Relaxed structures from a DFT study of interstitial H in amorphous In-Ga-Zn oxide (In:Ga:Zn = 2:2:1)

They can include metastable forms and reference structures, such as a clean host or a free molecule. Learned potentials proposed many of the starting structures, and made any amorphous part.

A periodic cell (Ga28HIn28O98Zn14, charge +1), relaxed in r2SCAN:
169
Lattice="13.0712 0 0 0 13.0712 0 0 0 13.0712" pbc="T T T"
O 12.747 6.303 0.039
O 1.286 3.915 0.139
O 7.363 12.662 0.205
Ga 1.492 5.795 0.356
O 7.76 7.236 0.422
Ga 11.12 10.397 0.365
O 1.439 11.97 0.382
Ga 7.357 5.433 0.488
O 8.79 4.229 0.59
In 10.828 5.152 0.569
O 3.382 5.469 0.65
O 7.201 10.103 0.842
In 10.996 0.961 0.93
O 10.235 11.899 0.996
O 11.633 3.283 1.079
In 6.118 8.392 1.108
O 12.473 9.355 1.056
Ga 1.071 10.335 1.146
O 4.411 9.923 1.231
O 6.52 1.966 1.283
In 5.768 11.582 1.329
O 4.315 0.018 1.389
O 3.944 3.042 1.378
Ga 4.878 1.654 2.046
Zn 4.58 4.816 2.038
O 6.524 5.114 2.109
In 12.627 7.579 2.063
O 1.165 6.304 2.197
O 10.873 6.483 2.224
O 9.404 1.3 2.289
In 8.143 2.901 2.279
In 8.741 12.366 2.428
O 2.034 9.583 2.575
O 12.194 1.085 2.686
In 12.75 3.103 2.741
O 0.085 11.28 2.692
O 5.214 8.074 2.931
Ga 3.866 9.456 3.022
O 6.828 12.093 3.083
O 1.546 3.583 3.357
Ga 0.256 12.905 3.432
Ga 1.973 5.393 3.562
O 9.357 4.447 3.727
O 3.77 5.454 3.657
O 1.936 0.465 3.827
O 4.457 1.563 3.834
Ga 10.001 6.22 3.785
Ga 0.84 10.087 3.919
O 7.027 3.047 4.047
O 12.768 8.648 4.031
O 4.546 11.049 3.998
In 7.213 5.118 4.142
O 9.931 12.15 4.105
Zn 3.714 12.793 4.093
Zn 2.662 2.281 4.2
O 8.363 6.945 4.213
Zn 10.892 0.723 4.407
O 11.989 3.626 4.604
In 4.532 7.08 4.703
O 3.341 8.745 4.733
Ga 6.299 11.454 4.834
O 12.585 0.088 5.139
Zn 6.028 1.798 5.091
Ga 10.228 3.57 5.167
O 1.317 5.63 5.237
O 11.042 6.779 5.184
O 7.705 10.301 5.246
O 9.746 1.854 5.442
O 1.392 10.988 5.36
O 5.837 5.635 5.525
Ga 11.754 8.464 5.523
Zn 0.485 3.786 5.736
O 6.329 0.011 5.762
In 8.48 8.304 5.794
O 10.266 9.454 5.891
In 9.369 11.379 5.891
In 3.351 10.458 5.968
In 1.337 0.061 6.105
O 1.908 2.36 6.113
O 3.399 12.686 6.174
O 6.51 8.075 6.45
O 9.949 4.557 6.69
O 5.362 10.79 6.709
O 4.945 2.318 6.769
O 3.978 6.978 6.96
In 2.037 5.926 7.09
In 11.342 6.065 7.155
Ga 5.793 6.532 7.184
O 12.449 7.931 7.221
Ga 3.22 2.654 7.438
O 0.025 4.818 7.362
In 9.534 1.579 7.507
In 5.056 12.957 7.503
Ga 6.296 9.524 7.599
O 9.335 12.549 7.567
Zn 6.072 3.558 7.686
O 9.142 7.175 7.716
O 7.945 2.931 7.842
O 2.533 9.87 7.762
O 11.604 2.012 7.896
O 2.895 4.322 8.147
O 0.859 12.836 8.12
O 8.02 9.904 8.174
O 6.583 5.371 8.278
H 13.004 11.02 8.303
In 8.707 5.008 8.385
In 3.458 8.32 8.695
Ga 12.549 0.73 8.833
O 3.344 1.563 8.913
O 2.017 6.861 8.941
Ga 12.385 8.732 8.87
In 12.307 3.725 8.953
O 5.498 8.505 8.958
Ga 9.001 8.525 9.008
Zn 8.117 11.75 8.967
O 0.039 10.435 9.073
O 6.595 13.036 9.099
O 10.957 5.414 9.152
O 4.162 11.933 9.185
In 2.195 11.216 9.317
O 10.666 9.227 9.367
Zn 7.296 1.757 9.477
O 5.775 3.103 9.617
O 9.317 1.696 9.715
O 0.188 2.075 10.007
O 11.64 12.799 10.037
Zn 1.923 1.231 10.106
In 2.335 5.116 10.082
Zn 11.118 10.861 10.318
O 8.319 4.671 10.409
Zn 4.319 2.225 10.533
O 0.368 4.673 10.496
O 12.929 7.949 10.464
O 2.773 9.324 10.499
O 8.124 8.18 10.619
O 9.27 11.78 10.637
Ga 5.388 12.088 10.552
Ga 10.068 0.377 10.742
Zn 6.246 8.833 10.726
Ga 6.587 4.182 10.84
O 6.68 10.76 10.775
O 1.641 12.526 10.868
In 11.932 6.127 11.015
O 3.744 4.159 11.265
Ga 1.474 8.249 11.324
In 9.322 3.19 11.527
O 5.224 0.668 11.565
O 7.315 2.521 11.632
O 11.201 4.034 11.642
O 2.227 6.602 11.748
O 2.719 1.799 11.967
O 12.107 11.041 12.004
O 4.289 11.314 12.027
In 12.946 2.936 12.06
Ga 0.223 12.43 12.072
O 6.093 5.279 12.21
O 10.216 6.536 12.152
Ga 9.007 7.852 12.224
O 4.997 8.197 12.219
O 9.862 1.301 12.3
Zn 4.32 6.265 12.254
In 8.179 10.993 12.272
Ga 3.694 9.621 12.458
O 9.709 9.521 12.614
O 12.68 0.965 12.705
Ga 6.667 1.177 12.678
In 3.166 12.953 12.688
Ga 3.065 3.469 12.904
O 1.917 9.167 12.912

A periodic cell (Ga28HIn28O98Zn14, charge +1), relaxed in HSE06:
169
Lattice="13.0712 0 0 0 13.0712 0 0 0 13.0712" pbc="T T T"
O 12.736 6.296 0.032
O 1.277 3.907 0.099
O 7.365 12.655 0.197
Ga 1.474 5.781 0.344
O 7.746 7.241 0.415
Ga 11.117 10.403 0.379
O 1.446 11.968 0.38
Ga 7.347 5.441 0.497
O 8.778 4.242 0.623
In 10.818 5.153 0.573
O 3.356 5.46 0.634
O 7.193 10.1 0.834
In 11.003 0.961 0.94
O 10.268 11.906 1.046
O 11.631 3.298 1.098
In 6.111 8.404 1.089
O 12.473 9.358 1.066
Ga 1.076 10.334 1.143
O 4.421 9.971 1.216
O 6.517 1.957 1.285
O 4.351 0.017 1.359
O 3.943 3.042 1.353
In 5.808 11.593 1.363
Ga 4.866 1.658 2.029
Zn 4.554 4.82 2.026
O 6.494 5.149 2.105
In 12.619 7.579 2.054
O 1.139 6.297 2.188
O 10.882 6.478 2.23
O 9.402 1.301 2.277
In 8.138 2.882 2.27
In 8.793 12.368 2.47
O 2.046 9.586 2.565
O 12.194 1.081 2.695
O 0.107 11.28 2.694
In 12.716 3.095 2.765
O 5.188 8.084 2.886
Ga 3.877 9.487 3.005
O 6.887 12.067 3.09
O 1.516 3.574 3.343
Ga 0.265 12.903 3.432
Ga 1.936 5.38 3.554
O 3.728 5.464 3.633
O 9.362 4.461 3.75
O 1.943 0.453 3.829
O 4.448 1.575 3.814
Ga 10.019 6.223 3.796
Ga 0.853 10.079 3.912
O 7.04 3.065 4.032
O 12.771 8.651 4.03
O 4.575 11.064 3.982
In 7.228 5.135 4.101
Zn 3.726 12.803 4.121
Zn 2.635 2.272 4.196
O 8.387 6.954 4.216
O 9.948 12.162 4.152
Zn 10.918 0.726 4.464
O 11.977 3.608 4.623
In 4.498 7.082 4.645
O 3.368 8.771 4.72
Ga 6.317 11.449 4.835
O 12.613 0.078 5.14
Zn 6.007 1.819 5.078
Ga 10.218 3.582 5.189
O 1.328 5.611 5.245
O 11.065 6.766 5.194
O 7.718 10.304 5.27
O 1.414 10.976 5.35
O 5.837 5.69 5.438
O 9.761 1.865 5.472
Ga 11.762 8.453 5.523
O 6.302 0.014 5.739
Zn 0.477 3.782 5.75
In 8.489 8.298 5.797
O 10.268 9.44 5.878
In 9.385 11.356 5.908
In 3.359 10.454 5.971
In 1.344 0.036 6.115
O 1.905 2.349 6.115
O 3.4 12.675 6.179
O 6.546 8.075 6.476
O 9.945 4.579 6.703
O 5.37 10.777 6.703
O 4.936 2.33 6.767
O 3.982 6.97 6.931
In 2.059 5.905 7.084
Ga 5.793 6.52 7.117
In 11.341 6.073 7.175
O 12.431 7.94 7.231
Ga 3.213 2.646 7.439
O 0.016 4.822 7.367
In 9.533 1.571 7.523
In 5.07 12.921 7.484
Ga 6.302 9.518 7.607
O 9.34 12.548 7.557
Zn 6.081 3.537 7.702
O 9.154 7.182 7.731
O 7.958 2.916 7.848
O 2.56 9.878 7.768
O 11.583 2.023 7.93
O 2.88 4.311 8.148
O 0.822 12.831 8.107
O 6.598 5.364 8.199
O 8.016 9.906 8.198
H 13.04 11.054 8.342
In 8.7 5.008 8.378
In 3.457 8.308 8.675
Ga 12.541 0.736 8.843
O 3.317 1.584 8.926
O 2.043 6.841 8.921
Ga 12.385 8.747 8.874
In 12.309 3.732 8.951
O 5.476 8.528 8.961
Ga 9.008 8.531 9.017
Zn 8.131 11.756 8.966
O 0.06 10.435 9.085
O 6.593 13.025 9.074
O 10.963 5.408 9.16
O 4.16 11.953 9.169
O 10.671 9.242 9.37
In 2.223 11.189 9.35
Zn 7.29 1.745 9.474
O 5.791 3.104 9.636
O 9.298 1.678 9.732
O 0.175 2.082 10.018
O 11.621 12.804 10.032
Zn 1.91 1.227 10.126
In 2.313 5.109 10.078
Zn 11.12 10.871 10.33
O 8.32 4.652 10.393
Zn 4.318 2.22 10.524
O 0.351 4.676 10.49
O 12.933 7.934 10.45
O 2.764 9.301 10.478
Ga 5.38 12.089 10.541
O 8.134 8.194 10.631
Zn 6.244 8.831 10.72
O 9.26 11.781 10.655
Ga 10.062 0.371 10.758
O 6.659 10.761 10.794
Ga 6.603 4.164 10.868
O 1.617 12.515 10.857
In 11.924 6.125 11.02
O 3.72 4.157 11.253
Ga 1.474 8.242 11.317
O 5.251 0.661 11.547
In 9.327 3.179 11.51
O 7.33 2.527 11.665
O 11.186 4.037 11.663
O 2.214 6.596 11.739
O 2.744 1.774 11.97
O 12.095 11.062 12.024
O 4.227 11.314 11.962
In 12.917 2.934 12.064
Ga 0.225 12.435 12.084
O 6.095 5.279 12.209
Zn 4.306 6.255 12.248
O 10.218 6.546 12.163
Ga 9.009 7.861 12.237
O 4.986 8.201 12.229
O 9.893 1.312 12.303
In 8.157 10.986 12.268
Ga 3.694 9.629 12.462
O 9.697 9.534 12.641
O 12.682 0.969 12.716
Ga 6.667 1.166 12.681
In 3.17 12.94 12.694
Ga 3.053 3.461 12.887
O 1.917 9.179 12.894

A periodic cell (Ga28HIn28O98Zn14, charge -1), relaxed in r2SCAN:
169
Lattice="13.0712 0 0 0 13.0712 0 0 0 13.0712" pbc="T T T"
O 12.725 6.328 0.104
O 1.269 3.948 0.21
O 7.349 12.653 0.17
Ga 1.477 5.829 0.393
O 7.761 7.236 0.44
Ga 11.13 10.448 0.391
O 1.482 12.002 0.382
Ga 7.359 5.435 0.516
O 8.774 4.224 0.615
In 10.827 5.162 0.602
O 3.377 5.514 0.709
O 7.162 10.074 0.737
In 11 0.989 0.94
In 6.087 8.375 1.083
O 12.479 9.393 1.075
Ga 1.084 10.373 1.135
O 10.241 11.915 1.08
O 6.516 1.99 1.248
O 11.53 3.299 1.198
O 4.405 9.905 1.227
In 5.781 11.571 1.285
O 4.346 0.028 1.362
O 3.933 3.094 1.47
Ga 4.883 1.667 2.025
Zn 4.582 4.868 2.09
O 6.521 5.164 2.148
In 12.615 7.605 2.059
O 1.172 6.354 2.242
O 10.851 6.528 2.25
O 9.393 1.284 2.3
In 8.152 2.89 2.27
In 8.805 12.35 2.547
O 2.034 9.609 2.576
O 12.203 1.1 2.693
O 0.095 11.32 2.691
In 12.759 3.118 2.755
O 5.22 8.066 2.93
Ga 3.869 9.455 3.016
O 6.867 12.02 3.069
O 1.536 3.619 3.408
Ga 0.328 12.957 3.389
Ga 1.961 5.435 3.606
O 9.372 4.466 3.734
O 3.759 5.464 3.723
O 2.022 0.488 3.75
O 4.505 1.568 3.824
Ga 10.034 6.233 3.832
Ga 0.832 10.116 3.915
O 7.05 3.052 4.044
O 4.58 11.029 4.004
O 12.765 8.677 4.062
Zn 3.783 12.789 4.06
Zn 2.715 2.308 4.154
In 7.253 5.124 4.162
O 9.99 12.162 4.227
O 8.397 6.958 4.267
Zn 10.963 0.736 4.484
O 11.992 3.623 4.627
In 4.568 7.094 4.727
O 3.349 8.738 4.727
Ga 6.343 11.444 4.852
O 12.711 0.215 5.102
Zn 6.045 1.814 5.105
Ga 10.229 3.569 5.169
O 11.095 6.75 5.231
O 1.286 5.665 5.275
O 7.768 10.322 5.285
O 1.442 11.03 5.324
O 9.725 1.857 5.429
O 5.872 5.641 5.54
Ga 11.802 8.435 5.59
O 6.3 0.014 5.75
Zn 0.505 3.771 5.734
In 8.511 8.313 5.85
O 10.305 9.43 5.937
In 3.373 10.448 5.966
In 9.446 11.37 6.025
In 1.431 0.091 6.076
O 1.966 2.382 6.076
O 3.456 12.682 6.136
O 6.522 8.076 6.455
O 4.969 2.382 6.748
O 9.908 4.562 6.676
O 5.387 10.776 6.72
O 3.996 6.969 6.968
In 2.036 5.929 7.118
In 11.365 6.006 7.211
Ga 5.81 6.533 7.204
H 11.536 12.088 7.234
O 12.477 7.879 7.278
Ga 3.25 2.683 7.423
O 0.024 4.731 7.392
In 9.47 1.604 7.505
In 5.039 12.933 7.524
Ga 6.323 9.519 7.619
O 9.047 12.623 7.586
O 2.535 9.812 7.727
O 11.573 1.839 7.833
Zn 6.041 3.58 7.764
O 9.158 7.162 7.771
O 7.906 2.949 7.897
O 0.971 12.957 8.109
Ga 12.173 0.076 8.217
O 2.907 4.331 8.167
O 8.053 9.884 8.178
O 6.582 5.387 8.323
In 8.714 4.997 8.429
In 3.484 8.323 8.716
O 3.339 1.549 8.865
In 12.323 3.521 8.93
Ga 12.47 8.782 8.903
O 2.037 6.867 8.955
O 5.528 8.491 8.97
Ga 9.054 8.539 9.049
Zn 8.053 11.732 9.057
O 6.511 13.05 9.123
O 10.914 5.238 9.153
O 4.081 11.865 9.17
O 0.085 10.395 9.308
In 2.042 11.154 9.279
O 10.708 9.223 9.391
Zn 7.264 1.742 9.526
Zn 1.657 1.048 9.633
O 9.314 1.703 9.726
O 5.694 3.088 9.682
O 11.728 12.839 9.993
O 0.206 2.136 10.115
In 2.285 5.123 10.107
Zn 11.368 10.879 10.262
Zn 4.157 2.215 10.548
O 0.327 4.71 10.468
O 8.293 4.652 10.453
O 12.909 7.851 10.483
O 2.799 9.275 10.527
Ga 5.325 12.066 10.526
O 9.313 11.79 10.63
Ga 10.15 0.375 10.694
O 8.146 8.217 10.658
Zn 6.262 8.843 10.746
O 6.694 10.783 10.707
Ga 6.565 4.14 10.89
O 1.699 12.573 10.875
In 11.884 6.07 11
O 3.723 4.276 11.323
Ga 1.431 8.247 11.325
O 5.192 0.645 11.549
In 9.35 3.167 11.519
O 7.331 2.478 11.621
O 11.214 4.036 11.748
O 2.19 6.612 11.792
O 2.796 1.889 12.043
In 13.034 2.94 12.017
O 4.318 11.293 12.045
O 12.1 11.166 12.076
Ga 0.266 12.517 12.066
Zn 4.29 6.22 12.234
O 10.197 6.533 12.165
O 4.991 8.173 12.205
In 8.208 11.014 12.237
O 9.919 1.28 12.273
O 6.087 5.243 12.262
Ga 9.021 7.879 12.265
Ga 3.674 9.605 12.421
In 3.181 12.992 12.62
Ga 6.634 1.151 12.657
O 9.721 9.538 12.678
O 12.732 1.014 12.795
O 1.894 9.186 12.907
Ga 3.066 3.514 12.972

A periodic cell (Ga28HIn28O98Zn14, charge -1), relaxed in HSE06:
169
Lattice="13.0712 0 0 0 13.0712 0 0 0 13.0712" pbc="T T T"
O 12.713 6.32 0.104
O 1.265 3.944 0.165
O 7.35 12.642 0.157
Ga 1.463 5.817 0.382
O 7.743 7.242 0.43
Ga 11.13 10.453 0.395
O 1.494 11.999 0.385
Ga 7.346 5.443 0.528
In 10.814 5.156 0.608
O 8.758 4.238 0.659
O 3.355 5.509 0.695
O 7.156 10.072 0.729
In 11.009 0.986 0.948
In 6.078 8.388 1.067
O 12.481 9.396 1.086
Ga 1.092 10.371 1.137
O 10.28 11.92 1.121
O 6.512 1.976 1.247
O 11.537 3.311 1.212
O 4.416 9.944 1.216
O 4.378 0.026 1.331
In 5.816 11.58 1.31
O 3.935 3.095 1.442
Ga 4.87 1.669 2.006
In 12.605 7.601 2.042
Zn 4.555 4.871 2.081
O 6.488 5.208 2.147
O 1.148 6.348 2.236
O 9.391 1.279 2.286
In 8.143 2.864 2.26
O 10.861 6.518 2.258
O 2.047 9.612 2.573
In 8.852 12.349 2.576
O 12.204 1.094 2.704
O 0.117 11.319 2.697
In 12.723 3.107 2.788
O 5.205 8.08 2.898
Ga 3.882 9.484 3.003
O 6.921 11.997 3.068
O 1.509 3.612 3.39
Ga 0.334 12.954 3.395
Ga 1.926 5.423 3.6
O 3.719 5.478 3.704
O 2.026 0.476 3.757
O 4.494 1.579 3.803
O 9.379 4.481 3.764
Ga 10.049 6.236 3.846
Ga 0.843 10.107 3.912
O 7.059 3.069 4.022
O 4.606 11.045 3.993
In 7.267 5.139 4.121
O 12.767 8.68 4.065
Zn 3.795 12.802 4.095
Zn 2.687 2.3 4.152
O 8.418 6.969 4.268
O 10.001 12.17 4.263
Zn 10.981 0.734 4.54
O 11.982 3.604 4.653
In 4.541 7.096 4.676
O 3.376 8.76 4.716
Ga 6.36 11.443 4.841
O 12.734 0.209 5.11
Zn 6.02 1.839 5.096
Ga 10.22 3.58 5.197
O 11.11 6.744 5.242
O 1.296 5.645 5.286
O 7.775 10.326 5.304
O 1.461 11.02 5.318
O 9.734 1.867 5.456
O 5.877 5.691 5.464
Ga 11.805 8.43 5.59
O 6.269 0.015 5.726
Zn 0.499 3.766 5.757
In 8.519 8.309 5.851
O 10.303 9.422 5.93
In 3.379 10.441 5.968
In 9.454 11.354 6.037
In 1.438 0.069 6.088
O 1.964 2.372 6.077
O 3.455 12.669 6.149
O 6.554 8.077 6.476
O 4.96 2.427 6.733
O 9.908 4.584 6.692
O 5.39 10.76 6.721
O 4.003 6.965 6.942
In 2.065 5.915 7.11
Ga 5.813 6.524 7.146
In 11.368 6.012 7.228
H 11.531 12.113 7.221
O 12.46 7.885 7.284
Ga 3.247 2.681 7.421
O 0.013 4.734 7.402
In 9.467 1.594 7.52
In 5.058 12.874 7.509
Ga 6.33 9.509 7.628
O 9.053 12.62 7.573
O 2.559 9.822 7.733
Zn 6.056 3.568 7.78
O 9.167 7.17 7.784
O 11.553 1.857 7.86
O 7.923 2.941 7.907
O 0.956 12.963 8.106
Ga 12.166 0.096 8.219
O 2.888 4.325 8.168
O 8.048 9.886 8.2
O 6.602 5.389 8.259
In 8.714 5.004 8.426
In 3.481 8.318 8.706
O 3.309 1.573 8.873
In 12.321 3.537 8.937
O 2.06 6.854 8.935
Ga 12.467 8.777 8.91
O 5.507 8.505 8.972
Ga 9.061 8.545 9.056
Zn 8.065 11.735 9.056
O 6.509 13.036 9.098
O 10.916 5.244 9.162
O 4.073 11.88 9.161
O 0.102 10.379 9.31
In 2.05 11.145 9.293
O 10.713 9.232 9.396
Zn 7.255 1.729 9.526
Zn 1.635 1.045 9.639
O 9.297 1.678 9.741
O 5.713 3.089 9.699
O 11.707 12.835 9.981
O 0.194 2.158 10.125
In 2.261 5.124 10.103
Zn 11.399 10.882 10.261
O 8.299 4.632 10.441
Zn 4.158 2.21 10.537
O 0.309 4.721 10.467
O 12.911 7.838 10.48
O 2.791 9.262 10.515
Ga 5.317 12.06 10.517
O 9.295 11.79 10.646
Ga 10.144 0.359 10.708
O 8.156 8.226 10.667
Zn 6.26 8.835 10.739
O 6.675 10.777 10.717
Ga 6.585 4.122 10.914
O 1.683 12.566 10.873
In 11.876 6.071 11.014
O 3.7 4.279 11.307
Ga 1.432 8.245 11.322
O 5.217 0.634 11.53
In 9.358 3.146 11.491
O 7.347 2.476 11.647
O 11.196 4.037 11.764
O 2.177 6.611 11.786
O 2.828 1.868 12.046
In 13.004 2.938 12.023
O 4.277 11.294 12.001
O 12.098 11.18 12.087
Ga 0.275 12.519 12.086
Zn 4.277 6.209 12.229
O 10.2 6.541 12.183
O 4.98 8.176 12.214
In 8.184 11 12.227
O 9.953 1.288 12.273
O 6.091 5.239 12.261
Ga 9.022 7.885 12.277
Ga 3.671 9.611 12.418
In 3.189 12.982 12.617
Ga 6.632 1.138 12.657
O 9.71 9.548 12.7
O 12.736 1.016 12.806
O 1.895 9.197 12.895
Ga 3.057 3.506 12.95

A periodic cell (Ga28HIn28O98Zn14, charge +1), relaxed in r2SCAN:
169
Lattice="13.0712 0 0 0 13.0712 0 0 0 13.0712" pbc="T T T"
O 1.306 3.931 0.124
O 12.739 6.298 0.073
O 7.394 12.636 0.158
Ga 1.497 5.809 0.367
O 7.767 7.224 0.444
Ga 11.135 10.421 0.361
O 1.463 12 0.44
Ga 7.375 5.421 0.495
O 8.797 4.21 0.594
In 10.828 5.142 0.595
O 3.392 5.49 0.664
O 7.157 10.072 0.732
In 11.008 1 0.942
O 10.292 11.93 1.03
O 11.628 3.285 1.114
In 6.109 8.363 1.091
O 12.486 9.369 1.062
O 4.408 9.891 1.228
Ga 1.078 10.349 1.162
In 5.759 11.569 1.221
O 6.536 1.92 1.272
O 3.979 3.053 1.349
O 4.309 0.009 1.381
Ga 4.884 1.649 2.02
Zn 4.597 4.82 2.037
O 6.547 5.086 2.12
In 12.622 7.58 2.058
O 1.183 6.326 2.209
O 10.87 6.485 2.246
O 9.404 1.315 2.287
In 8.13 2.901 2.274
In 8.756 12.382 2.392
O 2.043 9.587 2.59
O 12.182 1.09 2.73
O 0.095 11.272 2.731
In 12.754 3.107 2.763
O 5.226 8.052 2.925
Ga 3.875 9.423 3.001
O 6.832 12.065 2.997
O 1.568 3.577 3.325
Ga 0.243 12.904 3.451
Ga 1.99 5.386 3.555
O 3.789 5.443 3.665
O 4.447 1.565 3.806
O 9.364 4.452 3.751
Ga 10.002 6.228 3.808
O 1.927 0.443 3.862
Ga 0.846 10.072 3.942
O 7.03 3.033 4.05
O 12.768 8.64 4.042
O 4.562 11.044 3.991
Zn 3.726 12.803 4.043
O 9.88 12.168 4.122
Zn 2.655 2.275 4.207
In 7.226 5.101 4.161
O 8.356 6.943 4.232
Zn 10.886 0.711 4.428
O 12.001 3.63 4.625
In 4.562 7.064 4.706
O 3.367 8.727 4.732
Ga 6.34 11.498 4.74
Zn 6.004 1.802 5.089
O 12.58 0.041 5.171
Ga 10.24 3.577 5.188
O 1.341 5.61 5.235
O 11.034 6.795 5.211
O 7.658 10.316 5.282
O 1.396 10.887 5.448
O 9.761 1.861 5.461
O 5.849 5.626 5.548
Ga 11.752 8.481 5.538
O 6.256 13.063 5.74
Zn 0.488 3.789 5.758
In 8.482 8.296 5.816
O 10.247 9.46 5.875
In 3.439 10.486 5.875
In 9.35 11.377 5.909
In 1.331 0.038 6.129
O 1.909 2.365 6.112
O 3.388 12.67 6.148
O 6.504 8.075 6.449
O 4.947 2.401 6.709
O 9.961 4.572 6.705
O 5.289 10.766 6.839
O 3.984 6.981 6.989
In 2.045 5.908 7.091
In 11.338 6.104 7.188
Ga 5.805 6.533 7.202
O 12.485 7.967 7.227
H 1.585 9.568 7.323
Ga 3.24 2.668 7.418
O 0.024 4.845 7.368
In 9.526 1.58 7.521
In 4.986 12.922 7.531
Ga 6.313 9.512 7.614
O 9.281 12.56 7.569
Zn 6.079 3.574 7.687
O 9.155 7.184 7.737
O 2.462 9.782 7.683
O 7.941 2.934 7.85
O 11.598 2.023 7.902
O 2.87 4.307 8.174
O 8.035 9.892 8.168
O 0.993 13.001 8.194
O 6.595 5.381 8.303
In 8.719 5.005 8.399
Ga 12.559 0.752 8.833
In 3.498 8.261 8.764
O 3.45 1.53 8.855
In 12.313 3.734 8.948
O 2 6.869 8.929
Ga 12.429 8.773 8.906
O 5.518 8.466 8.97
Ga 9.038 8.545 9.034
Zn 8.091 11.742 8.979
O 6.515 13.014 9.08
O 10.947 5.402 9.164
O 0.09 10.4 9.188
O 4.022 11.845 9.202
O 10.691 9.234 9.383
In 2 11.219 9.368
Zn 7.266 1.733 9.466
O 5.769 3.105 9.621
O 9.28 1.659 9.72
Zn 1.955 1.188 9.968
O 0.235 2.102 9.992
In 2.311 5.133 10.099
O 11.658 12.856 10.053
Zn 11.37 10.9 10.2
O 8.331 4.657 10.418
Zn 4.323 2.222 10.538
O 0.355 4.68 10.505
O 12.915 7.881 10.485
O 2.766 9.31 10.472
Ga 5.318 12.047 10.524
O 9.289 11.749 10.6
Ga 10.051 0.343 10.746
O 8.148 8.215 10.651
Zn 6.261 8.817 10.744
O 6.655 10.754 10.709
Ga 6.596 4.175 10.844
O 1.658 12.587 10.943
In 11.905 6.113 11.037
O 3.77 4.244 11.266
Ga 1.44 8.261 11.325
In 9.328 3.168 11.525
O 5.224 0.633 11.551
O 7.313 2.508 11.627
O 11.204 4.022 11.664
O 2.213 6.621 11.759
O 2.779 1.849 11.913
In 12.981 2.95 12.03
O 12.123 11.101 12.029
O 4.308 11.302 12.067
Ga 0.24 12.476 12.145
O 6.116 5.271 12.219
Zn 4.324 6.229 12.229
O 10.198 6.518 12.18
O 4.986 8.178 12.2
In 8.186 10.959 12.198
O 9.877 1.287 12.297
Ga 9.021 7.862 12.26
Ga 3.692 9.605 12.457
Ga 6.677 1.149 12.655
O 9.712 9.521 12.676
In 3.167 12.983 12.663
O 12.717 1.017 12.759
Ga 3.087 3.499 12.889
O 1.908 9.202 12.893
